Relaxed surfaces of BaIrAs2 (Cmcm)

Miller indices refer to the conventional cell with roughly a = 4.6 Å, b = 17.2 Å, c = 4.6 Å. A slab's termination, or an adsorbate's site, needn't be the most stable one. Unless it was free, the lattice is the bulk crystal's, which may come from another functional.

A (010) slab (16 As, 8 Ba and 8 Ir atoms), relaxed in r2SCAN with the first 16 atoms held:
32
Lattice="6.5212 0 0 0.1249 6.52 0 0 0 33.0873" pbc="T T F"
Ir 0.862 2.445 12.389
Ir 4.185 5.705 12.389
Ba 4.123 2.445 13.906
Ba 0.924 5.705 13.906
As 0.862 2.445 14.836
As 4.185 5.705 14.836
As 2.461 0.815 16.544
As 5.784 4.075 16.544
Ba 5.722 0.815 17.474
Ba 2.524 4.075 17.474
Ir 2.461 0.815 18.991
Ir 5.784 4.075 18.991
As 0.862 2.445 20.029
As 4.123 2.445 19.995
As 0.924 5.705 19.995
As 4.185 5.705 20.029
As 4.123 2.445 7.932
Ba 0.862 2.445 8.826
Ba 4.185 5.705 8.826
Ir 4.123 2.445 10.352
Ir 0.924 5.705 10.489
As 2.477 0.83 11.332
As 5.769 4.06 11.332
As 5.708 0.829 11.374
As 2.537 4.061 11.374
Ir 5.692 0.845 21.021
Ir 2.553 4.045 21.021
Ba 2.338 0.695 22.592
Ba 5.907 4.195 22.592
As 5.522 1.018 23.431
As 2.723 3.872 23.431
As 4.123 2.445 24.755

A (010) slab (8 As, 4 Ba and 4 Ir atoms), relaxed in r2SCAN with the first 6 atoms held:
16
Lattice="4.5668 0 0 0 4.6551 0 0 0 31.3798" pbc="T T F"
Ir 3.425 2.328 12.389
Ba 1.142 0 13.906
As 3.425 2.328 14.836
As 1.142 2.328 16.544
Ba 3.425 0 17.474
Ir 1.142 2.328 18.991
As 1.142 0 8.01
Ba 3.425 2.328 8.638
Ir 1.142 0 10.384
As 1.142 2.328 11.345
As 3.425 0 11.39
As 1.142 0 19.99
As 3.425 2.328 20.035
Ir 3.425 0 20.996
Ba 1.142 2.328 22.741
As 3.425 0 23.37

A (001) slab (12 As, 6 Ba and 6 Ir atoms), relaxed in r2SCAN:
24
Lattice="4.6551 0 0 2.3276 8.6436 0 0 0 27.217" pbc="T T F"
Ba 2.328 6.543 7.749
As 4.655 3.916 7.856
As 2.328 0.549 7.958
Ir 2.328 2.935 8.091
As 4.655 7.614 9.939
Ir 4.655 5.157 10.052
As 2.328 4.157 10.201
Ba 4.655 1.585 10.291
As 4.655 4.29 12.424
Ba 2.328 6.809 12.372
Ir 2.328 3.27 12.513
As 2.328 0.802 12.611
As 4.655 7.842 14.606
Ir 4.655 5.374 14.704
Ba 4.655 1.835 14.845
As 2.328 4.354 14.793
Ba 2.328 7.059 16.926
As 4.655 4.486 17.016
Ir 2.328 3.486 17.165
As 2.328 1.03 17.279
Ir 4.655 5.709 19.126
As 4.655 8.095 19.26
As 2.328 4.728 19.361
Ba 4.655 2.101 19.468

A (111) slab (16 As, 8 Ba and 8 Ir atoms), relaxed in r2SCAN:
32
Lattice="6.5212 0 0 -1.6615 8.796 0 0 0 28.6204" pbc="T T F"
As 4.237 3.534 8.25
Ba 2.487 0.887 8.965
As 4.174 8.632 9.015
Ir 5.699 2.142 9.512
Ba -0.628 5.844 9.84
As 2.499 6.889 9.844
Ir 2.749 4.504 9.868
As 0.97 3.121 10.922
As 4.212 3.082 11.238
As 0.971 8.176 12.047
Ba 5.858 0.287 12.394
Ir 2.573 1.809 12.514
Ir -0.618 3.839 12.826
As -0.528 6.279 13.112
Ba 2.655 5.376 13.178
As 0.988 2.602 14.302
As 4.246 2.57 14.318
Ba 0.918 8.591 15.442
As 4.101 7.688 15.508
Ir 5.852 1.332 15.794
Ir 2.661 3.363 16.107
Ba -0.623 4.884 16.227
As 2.602 5.792 16.573
As 1.022 2.089 17.382
As 4.264 2.051 17.699
Ir 2.486 0.667 18.752
As 1.074 7.078 18.777
Ba 4.201 8.124 18.78
Ir -0.465 3.03 19.108
As -0.602 5.336 19.605
Ba 2.747 4.284 19.655
As 0.998 1.637 20.37

A (131) slab (16 As, 8 Ba and 8 Ir atoms), relaxed in r2SCAN:
32
Lattice="6.5212 0 0 1.5366 9.931 0 0 0 26.1445" pbc="T T F"
Ir 5.74 4.465 8.591
Ba 2.419 5.447 8.622
As 7.323 8.608 8.641
Ba 4.042 9.661 8.829
As 0.71 2.59 8.928
As 4.241 2.561 8.859
As 5.603 6.76 9.017
Ir 5.751 0.815 9.732
Ir 2.504 2.65 10.714
As 4.206 7.21 11.181
Ba 5.723 3.998 11.639
As 0.883 0.931 11.652
As 4.182 0.984 11.659
Ba 7.433 7.868 11.852
As 2.45 4.746 11.979
Ir 4.148 9.202 12.552
Ir 5.821 1.029 13.592
As 0.998 5.485 14.165
Ba 2.536 2.363 14.293
Ba 4.247 6.233 14.505
As 5.787 9.247 14.485
As 2.565 9.299 14.493
As 5.763 3.02 14.963
Ir 7.465 7.58 15.431
Ir 4.218 9.416 16.412
As 4.366 3.471 17.128
As 2.738 7.641 17.217
Ba 5.927 0.569 17.316
As 5.728 7.67 17.286
As 2.646 1.622 17.504
Ba 1.029 4.784 17.522
Ir 4.229 5.766 17.554
